Relaxed point defects in CuGa3As2Te2 (P-4m2)

Each is one defect in a periodic cell, named by the atoms that it adds and removes. Nearby atoms may have rearranged, and its site needn't be the most stable one. Unless it was free, the lattice is the bulk crystal's, which may come from another functional.

Ge in place of one As atom (As31Cu16Ga48GeTe32, charge -1), relaxed in r2SCAN+rVV10:
128
Lattice="-16.3918 0 0 0 -16.3918 0 -8.1959 -8.1959 11.7329" pbc="T T T"
Cu -16.395 -16.396 0.012
Cu -16.395 -12.295 0.015
Cu -12.302 -8.196 0
Cu -0.003 -8.199 -0.001
Te -14.34 -16.379 1.467
Te -10.251 -16.382 1.477
Te -6.159 -16.382 1.478
Te -2.071 -16.382 1.467
Te -14.338 -12.293 1.47
Te -10.252 -12.287 1.478
Te -6.16 -12.289 1.479
Te -2.073 -12.292 1.47
Te -14.355 -8.194 1.481
Te -10.255 -8.187 1.473
Te -6.157 -8.188 1.473
Te -2.059 -8.191 1.478
Te -14.354 -4.088 1.479
Te -10.255 -4.09 1.473
Te -6.157 -4.09 1.473
Te -2.058 -4.091 1.475
Ga -18.429 -18.422 3.107
Ga -14.362 -18.418 3.109
Ga -10.255 -18.431 3.114
Ga -6.144 -18.431 3.115
Ga -18.394 -14.338 3.142
Ga -14.394 -14.338 3.142
Ga -10.249 -14.335 3.127
Ga -6.148 -14.335 3.129
Ga -18.429 -10.251 3.11
Ga -14.362 -10.254 3.112
Ga -10.255 -10.237 3.115
Ga -6.144 -10.238 3.115
Ga -18.44 -6.139 3.108
Ga -14.352 -6.139 3.109
Ga -10.253 -6.138 3.112
Ga -6.149 -6.138 3.111
As -16.397 -18.442 4.498
As -12.305 -18.437 4.481
As -8.2 -18.438 4.482
As -4.094 -18.434 4.482
Ge -16.391 -14.339 4.488
As -12.297 -14.342 4.464
As -8.2 -14.342 4.488
As -4.1 -14.342 4.467
As -4.095 -10.25 4.483
As -16.396 -10.243 4.502
As -12.304 -10.248 4.483
As -8.2 -10.247 4.483
As -16.396 -6.146 4.488
As -12.302 -6.147 4.484
As -8.201 -6.146 4.482
As -4.1 -6.147 4.482
Ga -16.396 -16.348 5.83
Ga -16.396 -12.337 5.835
Ga -12.296 -20.485 5.863
Ga -20.484 -16.379 5.864
Ga -12.306 -16.38 5.862
Ga -8.199 -16.391 5.871
Ga -20.484 -12.307 5.864
Ga -12.307 -12.307 5.861
Ga -8.2 -12.296 5.87
Ga -16.392 -8.198 5.859
Ga -12.296 -8.201 5.864
Ga -8.197 -8.198 5.865
Ga -4.098 -8.201 5.861
Ga -16.392 -4.095 5.858
Ga -8.197 -4.096 5.865
Ga -4.099 -4.094 5.86
As -18.443 -20.487 7.245
As -14.342 -20.487 7.248
As -10.245 -20.491 7.249
As -6.147 -20.49 7.248
As -18.438 -16.4 7.245
As -14.351 -16.401 7.242
As -10.252 -16.394 7.243
As -6.146 -16.394 7.244
As -18.439 -12.288 7.247
As -14.349 -12.287 7.245
As -10.253 -12.299 7.242
As -6.147 -12.299 7.242
As -18.443 -8.202 7.246
As -14.343 -8.203 7.249
As -10.245 -8.201 7.249
As -6.147 -8.201 7.248
Ga -18.44 -18.431 8.614
Ga -14.319 -18.429 8.615
Ga -10.231 -18.438 8.62
Ga -6.137 -18.438 8.62
Ga -18.435 -14.345 8.604
Ga -14.331 -14.346 8.6
Ga -10.233 -14.347 8.616
Ga -6.136 -14.346 8.616
Ga -18.439 -10.258 8.614
Ga -14.319 -10.26 8.617
Ga -10.231 -10.255 8.618
Ga -6.135 -10.255 8.617
Ga -18.431 -6.148 8.608
Ga -14.33 -6.149 8.611
Ga -10.229 -6.15 8.623
Ga -6.138 -6.15 8.62
Te -16.381 -18.447 10.248
Te -12.285 -14.351 10.248
Te -16.383 -14.35 10.245
Te -16.381 -10.253 10.25
Te -20.474 -22.546 10.255
Te -16.382 -22.545 10.255
Te -12.286 -22.546 10.256
Te -8.183 -22.547 10.263
Te -8.185 -18.453 10.258
Te -20.48 -18.448 10.258
Te -12.28 -18.45 10.259
Te -20.48 -14.352 10.254
Te -8.185 -14.352 10.253
Te -20.479 -10.254 10.257
Te -12.279 -10.252 10.258
Te -8.184 -10.25 10.254
Cu -20.488 -20.49 11.729
Cu -16.395 -20.488 11.731
Cu -12.303 -20.49 11.731
Cu -16.395 -16.391 11.725
Cu -12.295 -16.391 11.73
Cu -20.497 -12.299 11.732
Cu -16.395 -12.298 11.725
Cu -12.295 -12.3 11.729
Cu -8.199 -12.296 11.73
Cu -20.486 -8.2 11.729
Cu -16.394 -8.201 11.731
Cu -12.303 -8.199 11.73

One interstitial H atom (As16Cu8Ga24HTe16, charge -1), loosely relaxed in r2SCAN+rVV10:
65
Lattice="8.1959 8.1959 0 -8.1959 8.1959 0 0 0 11.7329" pbc="T T T"
Cu -0.011 4.109 0.008
Cu -0.035 8.192 0.003
Cu -0.01 12.274 0.005
Te -6.185 8.194 1.42
Te -2.063 4.112 1.462
Te 2.063 4.091 1.46
Te -2.073 8.196 1.478
Te 2.04 8.192 1.461
Te 6.131 8.195 1.49
Te -2.061 12.278 1.462
Te 2.062 12.29 1.459
Ga -2.088 6.147 3.12
Ga 2.02 6.135 3.089
Ga 6.092 6.118 3.107
Ga -6.192 6.191 3.116
Ga -6.192 10.191 3.122
Ga -2.088 10.244 3.121
Ga 2.019 10.249 3.091
Ga 6.09 10.273 3.107
As -0.058 2.156 4.443
As -0.056 14.234 4.441
As -4.131 6.149 4.487
As 4.055 6.147 4.482
As -0.023 6.167 4.472
H -6.403 8.199 4.483
As -4.129 10.238 4.489
As -0.023 10.225 4.472
As 4.055 10.244 4.484
Ga -7.698 8.195 5.5
Ga -0.045 4.141 5.865
Ga 4.071 4.094 5.86
Ga -4.118 8.193 5.888
Ga 0.007 8.196 5.86
Ga 4.158 8.194 5.885
Ga -0.047 12.25 5.867
Ga 4.071 12.296 5.861
As 6.325 8.194 7.063
As 2.015 4.096 7.245
As -2.037 8.194 7.243
As 2.065 8.195 7.227
As 2.015 12.295 7.245
As -2.084 4.095 7.253
As -6.094 8.196 7.35
As -2.086 12.294 7.254
Ga 6.124 6.227 8.531
Ga 6.125 10.162 8.529
Ga -2.085 6.147 8.618
Ga 2.022 6.154 8.609
Ga -2.085 10.241 8.618
Ga 2.021 10.237 8.608
Ga 2.006 2.066 8.661
Ga 2.006 14.325 8.66
Te -0.07 2.065 10.25
Te -0.026 6.148 10.248
Te 4.094 6.163 10.212
Te -0.025 10.236 10.248
Te 4.095 10.228 10.211
Te -4.121 6.132 10.267
Te -4.121 10.259 10.267
Te -0.069 14.323 10.251
Cu 4.091 4.13 11.705
Cu -4.129 8.196 11.724
Cu 4.079 8.196 11.715
Cu 8.141 8.194 11.694
Cu 4.091 12.26 11.705

One interstitial H atom (As32Cu16Ga48HTe32, charge +1), relaxed in r2SCAN+rVV10:
129
Lattice="-16.3918 0 0 0 -16.3918 0 -8.1959 -8.1959 11.7329" pbc="T T T"
Cu -4.094 -16.393 0.005
Cu -12.299 -12.3 0.012
Cu -8.199 -12.267 0.004
Cu -4.1 -12.3 0.012
Cu -0.004 -12.299 0.007
Cu -16.394 -8.202 0.007
Cu -12.311 -8.205 0.003
Cu -4.084 -8.206 0.005
Cu -8.199 -4.067 0.024
Cu -12.303 -0.002 0.004
Cu -0.003 -0.002 0.002
Cu -8.199 -16.34 0.056
Cu -8.2 -8.255 0.129
Te -14.357 -16.384 1.478
Te -10.272 -16.382 1.491
Te -6.141 -16.384 1.49
Te -2.056 -16.381 1.479
Te -14.355 -12.29 1.48
Te -10.256 -12.287 1.48
Te -6.157 -12.286 1.481
Te -2.059 -12.288 1.48
Te -14.357 -8.19 1.486
Te -10.292 -8.196 1.507
Te -6.12 -8.193 1.507
Te -2.053 -8.191 1.489
Te -14.356 -4.093 1.476
Te -10.273 -4.098 1.484
Te -6.138 -4.1 1.482
Te -2.055 -4.09 1.478
Ga -18.446 -18.43 3.113
Ga -14.348 -18.432 3.111
Ga -10.244 -18.427 3.123
Ga -6.157 -18.429 3.123
Ga -18.449 -14.334 3.116
Ga -14.346 -14.335 3.116
Ga -10.248 -14.329 3.124
Ga -6.154 -14.33 3.122
Ga -10.25 -10.256 3.131
Ga -6.152 -10.255 3.13
Ga -18.446 -10.244 3.119
Ga -14.346 -10.244 3.118
Ga -18.445 -6.137 3.12
Ga -14.348 -6.138 3.119
Ga -10.246 -6.146 3.135
Ga -6.155 -6.145 3.137
As -12.298 -18.451 4.483
As -4.106 -18.452 4.484
As -16.397 -18.446 4.486
As -8.201 -18.449 4.49
As -16.398 -14.348 4.487
As -12.299 -14.34 4.489
As -8.201 -14.347 4.491
As -4.105 -14.341 4.489
As -16.396 -10.245 4.491
As -12.301 -10.25 4.495
As -8.201 -10.245 4.494
As -4.102 -10.248 4.494
As -16.397 -6.143 4.494
As -12.3 -6.147 4.492
As -8.201 -6.15 4.499
As -4.102 -6.147 4.494
Ga -16.393 -20.488 5.878
Ga -12.29 -20.492 5.874
Ga -8.198 -20.493 5.878
Ga -4.105 -20.492 5.876
Ga -16.393 -16.397 5.861
Ga -12.276 -16.399 5.853
Ga -8.198 -16.396 5.868
Ga -4.121 -16.399 5.853
Ga -16.393 -12.301 5.86
Ga -12.289 -12.297 5.874
Ga -8.198 -12.298 5.868
Ga -4.108 -12.297 5.871
Ga -16.393 -8.197 5.87
Ga -12.288 -8.199 5.872
Ga -8.198 -8.201 5.877
Ga -4.107 -8.199 5.873
As -18.457 -16.42 7.227
As -14.33 -16.42 7.229
As -18.445 -20.493 7.257
As -14.341 -20.492 7.258
As -10.244 -20.495 7.257
As -6.15 -20.495 7.257
As -10.242 -16.403 7.253
As -6.153 -16.405 7.252
As -18.437 -12.298 7.253
As -14.352 -12.297 7.258
As -10.243 -12.3 7.254
As -6.152 -12.3 7.253
As -18.444 -8.196 7.252
As -14.342 -8.194 7.252
As -10.244 -8.199 7.256
As -6.15 -8.198 7.256
Ga -18.451 -18.449 8.628
Ga -14.309 -18.448 8.63
Ga -10.224 -18.449 8.628
Ga -6.143 -18.45 8.628
Ga -18.509 -14.373 8.566
Ga -14.254 -14.373 8.571
Ga -10.22 -14.352 8.616
Ga -6.151 -14.352 8.614
Ga -18.464 -10.242 8.616
Ga -14.297 -10.24 8.617
Ga -10.224 -10.249 8.62
Ga -6.147 -10.249 8.619
Ga -10.228 -6.15 8.628
Ga -6.139 -6.151 8.628
Ga -18.44 -6.149 8.63
Ga -14.317 -6.148 8.63
Te -16.382 -14.491 10.198
H -16.406 -12.57 10.207
Te -20.481 -22.548 10.266
Te -16.38 -22.531 10.262
Te -12.277 -22.547 10.267
Te -8.184 -22.547 10.264
Te -20.485 -18.456 10.268
Te -12.274 -18.455 10.269
Te -8.184 -18.451 10.269
Te -16.381 -18.404 10.256
Te -20.493 -14.359 10.262
Te -12.27 -14.36 10.267
Te -8.185 -14.357 10.264
Te -20.489 -10.254 10.264
Te -12.273 -10.253 10.267
Te -8.186 -10.253 10.263
Te -16.38 -10.181 10.259
Cu -20.503 -12.301 11.728
Cu -12.285 -12.3 11.728
Cu -8.2 -12.299 11.731

One interstitial O atom (As16Cu8Ga24OTe16, charge -2), relaxed in r2SCAN+rVV10:
65
Lattice="8.1959 8.1959 0 -8.1959 8.1959 0 0 0 11.7329" pbc="T T T"
Cu 0.001 4.134 0.008
Cu 4.021 4.129 0.021
Cu 0 12.256 0.007
Cu 4.021 12.263 0.022
Te -6.155 8.196 1.261
Te -2.071 4.104 1.439
Te -2.071 12.287 1.438
Te 2.017 4.016 1.522
Te -2.061 8.196 1.48
Te 2.039 8.196 1.453
Te 6.143 8.196 1.474
Te 2.017 12.372 1.522
Ga -2.041 6.126 3.106
Ga 2.019 6.104 3.051
Ga 6.079 6.118 3.097
Ga -2.04 10.265 3.107
Ga 2.019 10.286 3.052
Ga 6.08 10.273 3.098
Ga -6.182 6.499 3.263
Ga -6.183 9.889 3.266
O -6.182 8.195 4.413
As -0.098 2.139 4.456
As -4.066 6.065 4.453
As 0.002 6.167 4.466
As 4.042 6.16 4.462
As 0.002 10.223 4.468
As 4.043 10.23 4.462
As -4.065 10.325 4.453
As -0.098 14.253 4.454
Ga -7.876 8.196 5.62
Ga -4.469 8.195 5.634
Ga 4.088 4.127 5.849
Ga 4.088 12.263 5.849
Ga -0.053 4.135 5.855
Ga -0.058 8.195 5.882
Ga 4.11 8.195 5.864
Ga -0.054 12.258 5.854
As -2.178 8.196 7.13
As 6.237 8.195 7.109
As 2.019 4.093 7.228
As 2.032 8.195 7.224
As 2.019 12.299 7.228
As -2.084 4.096 7.254
As -2.084 12.294 7.254
As -6.178 8.195 7.399
Ga 2.006 6.15 8.602
Ga -2.1 6.199 8.554
Ga 6.098 6.205 8.55
Ga -2.099 10.192 8.556
Ga 2.006 10.241 8.601
Ga 6.099 10.185 8.55
Ga 2.002 2.076 8.672
Ga 2.001 14.314 8.672
Te -0.083 2.09 10.243
Te -4.104 6.103 10.246
Te -0.054 6.153 10.22
Te 4.066 6.151 10.225
Te -0.052 10.237 10.22
Te 4.066 10.242 10.225
Te -4.105 10.288 10.247
Te -0.084 14.301 10.243
Cu -4.056 8.196 11.641
Cu 8.123 8.195 11.637
Cu -0.031 8.195 11.712
Cu 4.08 8.197 11.71

One interstitial O atom (As16Cu8Ga24OTe16), loosely relaxed in r2SCAN+rVV10:
65
Lattice="8.1959 8.1959 0 -8.1959 8.1959 0 0 0 11.7329" pbc="T T T"
Cu 0.04 4.094 0.003
Cu 4.109 4.17 0.025
Cu -4.093 8.228 0.027
Cu 0.036 12.305 0.006
Te -2.06 4.186 1.375
Te 6.14 8.197 1.425
Te -2.022 12.287 1.449
Te 2.079 4.086 1.5
Te -6.14 8.209 1.482
Te -2.02 8.208 1.466
Te 2.069 8.206 1.471
Te 2.085 12.334 1.487
Ga 6.049 10.327 2.957
Ga 6.12 6.131 3.055
Ga -6.149 6.19 3.142
Ga -2.047 6.166 3.104
Ga 2.05 6.15 3.104
Ga -2.072 10.251 3.107
Ga 2.039 10.269 3.095
Ga 2.02 2.025 3.162
As -0.15 2.14 4.324
As -0.055 14.315 4.433
As 4.103 6.142 4.468
As -4.078 6.177 4.503
As 0.008 6.154 4.476
As -4.092 10.215 4.508
As -0.006 10.252 4.457
As 4.092 10.259 4.451
Ga 7.899 8.255 5.598
Ga -4.093 4.106 5.846
Ga -0.029 4.082 5.832
Ga 0.094 8.21 5.833
Ga 4.114 8.203 5.839
Ga -0.031 12.289 5.846
Ga -3.849 8.191 5.921
Ga -4.098 12.283 5.855
O -6.742 8.629 6.044
As -2.052 4.106 7.24
As 2.035 4.055 7.216
As 2.099 8.192 7.225
As -2.057 12.291 7.248
As 2.036 12.276 7.205
As -1.857 8.204 7.288
As 6.123 8.205 7.253
As -5.737 8.225 7.454
Ga -2.052 2.068 8.614
Ga -2.025 6.144 8.628
Ga 2.032 6.123 8.565
Ga 6.127 6.142 8.612
Ga 2.048 10.237 8.597
Ga -2.016 10.258 8.645
Ga 2.022 14.287 8.605
Ga -6.073 10.298 8.724
Te -4.111 6.211 10.224
Te 4.066 6.167 10.222
Te 4.09 10.285 10.239
Te -0.014 14.345 10.243
Te 0.004 2.05 10.252
Te 0.025 6.138 10.251
Te -4.028 10.307 10.33
Te 0.037 10.257 10.267
Cu -4.125 4.165 11.676
Cu -8.19 8.194 11.722
Cu 0.017 8.191 11.717
Cu 4.077 8.221 11.692

One interstitial F atom (As16Cu8FGa24Te16, charge +1), loosely relaxed in r2SCAN+rVV10:
65
Lattice="8.1959 8.1959 0 -8.1959 8.1959 0 0 0 11.7329" pbc="T T T"
Cu 0.001 8.056 0.017
Cu 0.002 12.065 0.072
Cu 0.005 15.911 0.227
Cu 0.016 4.25 0.278
Te -2.11 4.151 1.541
Te -6.114 8.233 1.459
Te -2.045 8.22 1.47
Te 2.071 8.202 1.469
Te 6.137 8.237 1.47
Te -2.042 12.309 1.501
Te 2.067 12.299 1.506
Te 2.143 4.145 1.553
Ga -2.043 2.067 3.129
Ga 2.047 2.059 3.132
Ga -6.156 6.193 3.102
Ga -2.074 6.214 3.147
Ga 6.166 6.194 3.104
Ga 2.054 10.242 3.121
Ga -2.041 10.259 3.122
Ga 2.091 6.211 3.163
As 0.003 2.081 4.491
As -4.132 6.206 4.491
As 0.005 6.198 4.471
As 4.151 6.206 4.498
As -4.092 10.247 4.485
As 4.101 10.248 4.489
As 0.008 10.274 4.488
As 0.007 14.392 4.488
Ga 0 4.149 5.838
Ga -4.045 12.327 5.808
Ga 4.044 12.327 5.808
Ga -0.001 0.043 5.884
Ga -4.13 8.23 5.906
Ga 0.002 8.23 5.868
Ga 4.148 8.231 5.915
Ga 0 12.333 5.86
As 2.1 4.183 7.149
As -2.099 4.176 7.153
As -2.052 8.235 7.246
As 2.059 8.242 7.243
As -2.044 12.329 7.241
As 2.04 12.339 7.244
As -6.178 8.256 7.301
As 6.191 8.254 7.32
Ga 2.113 2.189 8.545
Ga -2.139 2.191 8.564
Ga -2.136 6.174 8.573
Ga 2.095 6.182 8.569
Ga 6.136 6.164 8.645
Ga -2.074 10.277 8.613
Ga 2.04 10.288 8.611
Ga 2.014 14.374 8.647
F 0.009 0.459 10.06
Te -0.003 2.598 10.103
Te -0.014 6.032 10.183
Te -4.121 6.188 10.264
Te 4.082 6.187 10.262
Te -0.012 10.091 10.25
Te -4.111 10.301 10.256
Te 4.079 10.301 10.264
Te -0.021 14.063 10.267
Cu -4.12 4.147 11.73
Cu 4.115 4.145 11.727
Cu -4.089 8.247 11.711
Cu 4.092 8.245 11.713

One interstitial F atom (As32Cu16FGa48Te32, charge -1), loosely relaxed in r2SCAN+rVV10:
129
Lattice="-16.3918 0 0 0 -16.3918 0 -8.1959 -8.1959 11.7329" pbc="T T T"
Cu -16.361 -12.294 0.018
Cu -12.306 -12.29 0.01
Cu -8.195 -12.301 0.003
Cu -4.09 -8.199 0.002
Cu -16.365 -4.11 0.013
Cu -12.3 -4.113 0.004
Cu -8.196 -4.094 0.004
Cu -4.095 -4.094 -0.001
Cu -8.195 -0.002 0.005
Cu -4.09 -0.004 0.006
Te -14.342 -16.389 1.348
Te -10.249 -16.383 1.485
Te -6.149 -16.383 1.484
Te -2.046 -16.383 1.485
Te -14.337 -12.34 1.509
Te -10.248 -12.281 1.475
Te -6.149 -12.289 1.478
Te -2.051 -12.278 1.463
Te -14.337 -8.193 1.477
Te -10.249 -8.187 1.476
Te -6.148 -8.186 1.478
Te -2.043 -8.188 1.473
Te -14.335 -4.055 1.496
Te -10.249 -4.089 1.476
Te -6.149 -4.087 1.477
Te -2.05 -4.095 1.465
Ga -18.458 -18.45 3.114
Ga -10.239 -18.441 3.124
Ga -6.146 -18.434 3.122
Ga -18.464 -14.315 3.112
Ga -10.236 -14.323 3.12
Ga -6.148 -14.333 3.124
Ga -14.337 -10.267 3.081
Ga -18.431 -10.237 3.111
Ga -10.249 -10.235 3.117
Ga -6.144 -10.238 3.115
Ga -18.43 -6.139 3.109
Ga -14.336 -6.118 3.081
Ga -10.249 -6.138 3.115
Ga -6.143 -6.136 3.116
Ga -14.351 -18.297 3.156
Ga -14.352 -14.498 3.177
F -14.424 -16.369 4.399
As -16.431 -18.491 4.474
As -12.269 -18.459 4.485
As -8.189 -18.438 4.488
As -4.106 -18.438 4.491
As -16.442 -14.282 4.476
As -12.26 -14.317 4.487
As -8.19 -14.345 4.489
As -4.109 -14.345 4.49
As -16.379 -10.236 4.476
As -12.3 -10.242 4.483
As -8.195 -10.245 4.485
As -4.091 -10.246 4.482
As -16.379 -6.153 4.475
As -12.3 -6.149 4.482
As -8.195 -6.147 4.484
As -4.09 -6.147 4.482
Ga -16.233 -16.387 5.761
Ga -12.347 -16.388 5.843
Ga -20.455 -16.392 5.886
Ga -8.197 -16.392 5.878
Ga -20.488 -12.295 5.867
Ga -16.404 -12.273 5.862
Ga -12.283 -12.29 5.861
Ga -8.19 -12.296 5.867
Ga -20.483 -8.197 5.863
Ga -16.388 -8.195 5.853
Ga -12.29 -8.196 5.858
Ga -8.195 -8.197 5.866
Ga -20.488 -4.098 5.866
Ga -16.399 -4.114 5.859
Ga -12.285 -4.099 5.859
Ga -8.19 -4.097 5.866
As -18.439 -20.487 7.247
As -14.342 -20.486 7.243
As -10.239 -20.486 7.245
As -18.375 -16.395 7.197
As -10.253 -16.396 7.23
As -6.136 -16.396 7.237
As -14.343 -12.304 7.243
As -10.238 -12.303 7.247
As -18.434 -8.199 7.244
As -14.34 -8.198 7.24
As -10.244 -8.199 7.247
As -6.142 -8.2 7.244
As -6.143 -20.487 7.251
As -14.323 -16.393 7.328
As -18.441 -12.302 7.251
As -6.144 -12.303 7.251
Ga -18.431 -18.411 8.594
Ga -14.329 -18.449 8.649
Ga -10.217 -18.428 8.613
Ga -6.128 -18.434 8.622
Ga -18.43 -14.38 8.593
Ga -10.218 -14.363 8.611
Ga -6.128 -14.357 8.62
Ga -18.432 -10.255 8.608
Ga -14.333 -10.252 8.608
Ga -10.23 -10.256 8.61
Ga -6.134 -10.251 8.616
Ga -18.431 -6.142 8.606
Ga -14.332 -6.145 8.61
Ga -10.232 -6.142 8.609
Ga -6.134 -6.148 8.615
Ga -14.328 -14.339 8.652
Te -20.47 -22.531 10.245
Te -8.19 -22.53 10.245
Te -20.466 -18.456 10.249
Te -20.465 -14.353 10.248
Te -20.47 -10.27 10.247
Te -8.189 -10.272 10.247
Te -12.281 -10.25 10.249
Te -12.281 -22.551 10.252
Te -16.382 -22.549 10.252
Te -16.392 -18.455 10.262
Te -12.265 -18.453 10.262
Te -8.177 -18.457 10.257
Te -8.177 -14.351 10.255
Te -16.393 -14.343 10.262
Te -12.262 -14.346 10.264
Te -16.381 -10.25 10.251
Cu -12.293 -20.497 11.731
Cu -24.573 -16.398 11.728
Cu -20.485 -16.398 11.723
Cu -16.388 -16.394 11.731
Cu -20.451 -8.199 11.684
Cu -8.224 -8.199 11.685

One interstitial Li atom (As32Cu16Ga48LiTe32, charge +1), relaxed in r2SCAN+rVV10:
129
Lattice="-16.3918 0 0 0 -16.3918 0 -8.1959 -8.1959 11.7329" pbc="T T T"
Cu -16.393 -8.189 0.009
Cu -12.292 -8.199 0
Cu -4.102 -8.198 0
Cu -16.392 -4.104 0.01
Cu -12.293 -4.099 0.001
Cu -4.102 -4.099 0
Li -16.389 -14.335 1.423
Te -14.326 -16.387 1.483
Te -10.251 -16.384 1.472
Te -6.154 -16.385 1.471
Te -2.079 -16.387 1.484
Te -14.327 -12.285 1.48
Te -10.25 -12.285 1.473
Te -6.151 -12.285 1.471
Te -2.072 -12.285 1.479
Te -14.348 -8.189 1.473
Te -10.251 -8.19 1.474
Te -6.155 -8.19 1.473
Te -2.058 -8.189 1.472
Te -14.348 -4.09 1.475
Te -10.251 -4.089 1.473
Te -6.155 -4.09 1.473
Te -2.058 -4.091 1.473
Ga -18.435 -18.459 3.13
Ga -14.349 -18.457 3.13
Ga -10.242 -18.434 3.109
Ga -6.15 -18.435 3.109
Ga -10.221 -14.335 3.103
Ga -6.167 -14.335 3.101
Ga -18.434 -10.213 3.128
Ga -14.348 -10.213 3.128
Ga -10.241 -10.235 3.111
Ga -6.15 -10.235 3.11
Ga -18.445 -6.14 3.114
Ga -14.342 -6.14 3.115
Ga -10.244 -6.139 3.109
Ga -6.148 -6.14 3.109
Ga -18.54 -14.334 3.173
Ga -14.241 -14.335 3.175
As -16.392 -18.442 4.491
As -12.292 -18.442 4.483
As -8.196 -18.442 4.483
As -4.101 -18.442 4.482
As -16.392 -14.345 4.46
As -12.234 -14.342 4.532
As -8.193 -14.342 4.494
As -4.154 -14.342 4.529
As -16.391 -10.245 4.49
As -12.292 -10.245 4.482
As -8.195 -10.242 4.484
As -4.1 -10.244 4.481
As -16.393 -6.147 4.478
As -12.293 -6.147 4.482
As -8.197 -6.146 4.481
As -4.101 -6.147 4.483
Ga -20.492 -16.412 5.885
Ga -16.388 -16.394 5.865
Ga -12.286 -16.412 5.887
Ga -8.192 -16.398 5.867
Ga -20.493 -12.274 5.886
Ga -16.388 -12.294 5.862
Ga -12.286 -12.274 5.889
Ga -8.192 -12.288 5.868
Ga -20.482 -8.194 5.863
Ga -16.39 -8.191 5.865
Ga -12.295 -8.195 5.863
Ga -8.193 -8.192 5.862
Ga -20.483 -4.101 5.865
Ga -16.391 -4.106 5.866
Ga -12.295 -4.102 5.864
Ga -8.193 -4.101 5.861
As -18.436 -20.493 7.246
As -14.343 -20.493 7.244
As -10.242 -20.489 7.243
As -6.145 -20.488 7.242
As -18.435 -16.392 7.247
As -14.343 -16.394 7.25
As -18.434 -12.297 7.247
As -14.344 -12.295 7.25
As -18.436 -8.197 7.245
As -14.342 -8.197 7.244
As -10.243 -8.2 7.243
As -6.143 -8.201 7.242
As -10.235 -16.395 7.256
As -6.149 -16.395 7.256
As -10.234 -12.292 7.258
As -6.15 -12.291 7.258
Ga -18.423 -18.445 8.616
Ga -14.339 -18.447 8.618
Ga -10.241 -18.446 8.618
Ga -6.126 -18.446 8.618
Ga -18.429 -14.344 8.621
Ga -14.335 -14.344 8.622
Ga -10.236 -14.344 8.628
Ga -6.134 -14.343 8.627
Ga -18.423 -10.245 8.616
Ga -14.34 -10.243 8.618
Ga -10.242 -10.241 8.621
Ga -6.129 -10.241 8.621
Ga -18.423 -6.15 8.612
Ga -14.342 -6.15 8.612
Ga -10.269 -6.149 8.597
Ga -6.097 -6.149 8.595
Te -12.29 -22.545 10.247
Te -8.182 -22.545 10.216
Te -8.184 -18.424 10.247
Te -20.473 -22.545 10.251
Te -16.383 -22.546 10.252
Te -20.474 -18.444 10.253
Te -16.382 -18.448 10.257
Te -12.285 -18.445 10.253
Te -20.476 -14.349 10.261
Te -16.382 -14.35 10.258
Te -12.287 -14.349 10.26
Te -8.185 -14.347 10.261
Te -20.474 -10.255 10.254
Te -16.383 -10.251 10.257
Te -12.287 -10.255 10.254
Te -8.186 -10.268 10.253
Cu -20.477 -20.493 11.716
Cu -16.391 -20.493 11.727
Cu -12.303 -20.493 11.716
Cu -8.192 -20.463 11.693
Cu -16.393 -16.394 11.731
Cu -16.394 -12.295 11.731
Cu -20.478 -8.197 11.715
Cu -16.393 -8.196 11.727
Cu -12.306 -8.196 11.715
Cu -8.197 -8.221 11.703
